Relaxed structures from a DFT study of the reaction BH3(g) → BH2* + H* (dissociative adsorption) at two bonded surface atoms (bare Ge and bare Ge) on otherwise H-covered Ge(110)

They can include metastable forms and reference structures, such as a clean host or a free molecule. Learned potentials proposed many of the starting structures, and made any amorphous part.

A slab (BGe60H25), relaxed in r2SCAN+rVV10 with the first 24 atoms held:
86
Lattice="12.0007 0 0 0 11.3144 0 0 0 25" pbc="T T F"
H 0 0.889 6
H 4 0.889 6
H 8.001 0.889 6
H 2 3.354 6
H 6 3.354 6
H 10.001 3.354 6
H 0 6.546 6
H 4 6.546 6
H 8.001 6.546 6
H 2 9.011 6
H 6 9.011 6
H 10.001 9.011 6
Ge 0 0 7.257
Ge 4 0 7.257
Ge 8.001 0 7.257
Ge 2 4.243 7.257
Ge 6 4.243 7.257
Ge 10.001 4.243 7.257
Ge 0 5.657 7.257
Ge 4 5.657 7.257
Ge 8.001 5.657 7.257
Ge 2 9.9 7.257
Ge 6 9.9 7.257
Ge 10.001 9.9 7.257
Ge 4.007 1.411 9.238
Ge 7.994 1.411 9.24
Ge 11.997 1.413 9.235
Ge 2.001 2.815 9.225
Ge 5.999 2.833 9.239
Ge 9.997 2.827 9.237
Ge 0.003 7.081 9.229
Ge 4.002 7.075 9.241
Ge 8 7.074 9.236
Ge 2.004 8.488 9.239
Ge 6.002 8.486 9.24
Ge 9.998 8.487 9.238
Ge 0.005 0 11.226
Ge 7.992 -0.001 11.239
Ge 6 4.247 11.231
Ge 2.009 4.263 11.196
Ge 9.998 4.256 11.217
Ge 0 5.667 11.22
Ge 7.997 5.669 11.232
Ge 2.008 9.899 11.234
Ge 5.993 9.876 11.249
Ge 10 9.905 11.228
Ge 4.009 11.312 11.232
Ge 4.007 5.673 11.25
Ge 4.035 1.401 13.231
Ge 8 1.437 13.216
Ge 11.986 1.423 13.212
Ge 2.018 2.795 13.19
Ge 10.003 2.846 13.204
Ge 6.003 2.858 13.236
Ge -0.001 7.107 13.192
Ge 7.997 7.069 13.238
Ge 2.01 8.498 13.241
Ge 9.981 8.503 13.228
Ge 3.963 7.02 13.299
Ge 5.984 8.466 13.264
Ge 2.135 4.53 14.863
Ge 0.008 0.006 15.186
Ge 8.006 0.014 15.182
Ge 5.978 4.288 15.209
Ge 10.016 4.26 15.182
Ge 8.008 5.635 15.207
Ge 0.016 5.651 15.175
Ge 1.994 9.924 15.216
Ge 6.024 9.927 15.217
Ge 10.003 9.943 15.193
Ge 4.007 11.291 15.214
Ge 4.072 5.811 15.529
H 3.999 0.908 16.441
H 8.011 0.91 16.434
H 11.998 0.926 16.421
H 6.062 3.356 16.434
H 10.051 3.367 16.434
H 8.035 6.543 16.449
H 0.083 6.558 16.412
H 10.003 9.049 16.446
H 1.952 9.035 16.462
H 6.09 9.061 16.479
H 4.28 7.952 17.14
B 3.779 6.87 17.314
H 2.576 6.88 17.425
H 4.363 6.15 18.09

A slab (BGe60H25), relaxed in r2SCAN+rVV10 with the first 24 atoms held:
86
Lattice="12.0007 0 0 0 11.3144 0 0 0 25" pbc="T T F"
H 0 0.889 6
H 4 0.889 6
H 8.001 0.889 6
H 2 3.354 6
H 6 3.354 6
H 10.001 3.354 6
H 0 6.546 6
H 4 6.546 6
H 8.001 6.546 6
H 2 9.011 6
H 6 9.011 6
H 10.001 9.011 6
Ge 0 0 7.257
Ge 4 0 7.257
Ge 8.001 0 7.257
Ge 2 4.243 7.257
Ge 6 4.243 7.257
Ge 10.001 4.243 7.257
Ge 0 5.657 7.257
Ge 4 5.657 7.257
Ge 8.001 5.657 7.257
Ge 2 9.9 7.257
Ge 6 9.9 7.257
Ge 10.001 9.9 7.257
Ge 0 1.419 9.237
Ge 4.002 1.417 9.236
Ge 7.993 1.423 9.231
Ge 2.002 2.831 9.243
Ge 5.994 2.835 9.233
Ge 9.998 2.827 9.234
Ge 0.005 7.071 9.229
Ge 8.001 7.071 9.234
Ge 2.005 8.481 9.235
Ge 5.999 8.478 9.235
Ge 10.002 8.479 9.23
Ge 4 7.061 9.259
Ge 7.997 0.003 11.214
Ge 5.997 4.245 11.225
Ge 9.998 4.244 11.223
Ge -0.001 5.658 11.218
Ge 7.997 5.661 11.227
Ge 2.007 9.901 11.22
Ge 6.005 9.888 11.228
Ge 9.991 9.912 11.204
Ge 0.002 11.309 11.222
Ge 4.01 11.306 11.218
Ge 2.003 4.234 11.253
Ge 3.998 5.665 11.287
Ge 4.049 1.382 13.222
Ge 8.012 1.404 13.213
Ge 11.985 1.385 13.232
Ge 2.021 2.737 13.221
Ge 6.027 2.823 13.202
Ge 10.01 2.824 13.212
Ge 7.989 7.07 13.224
Ge 11.958 7.131 13.162
Ge 1.974 8.511 13.225
Ge 5.988 8.486 13.235
Ge 9.96 8.519 13.197
Ge 3.965 7.093 13.303
Ge 2.104 4.516 14.883
Ge 11.994 5.706 15.108
Ge 5.988 4.254 15.154
Ge 10.034 4.265 15.17
Ge 8.009 5.614 15.178
Ge 1.992 9.921 15.208
Ge 6.009 9.91 15.211
Ge 9.986 9.909 15.196
Ge 4.006 11.287 15.207
Ge 7.999 11.307 15.199
Ge 11.986 11.29 15.215
Ge 4.132 5.825 15.419
H 3.997 0.898 16.439
H 8.006 0.9 16.443
H 6.034 3.343 16.396
H 10.085 3.392 16.437
H 8.006 6.508 16.434
H 0.061 6.566 16.379
H 2 9.003 16.445
H 9.979 8.986 16.429
H 11.975 0.894 16.452
H 2.176 3.936 16.529
H 6.021 9.009 16.459
B 2.945 4.946 17
H 3.775 4.3 17.568
H 2.189 5.68 17.554
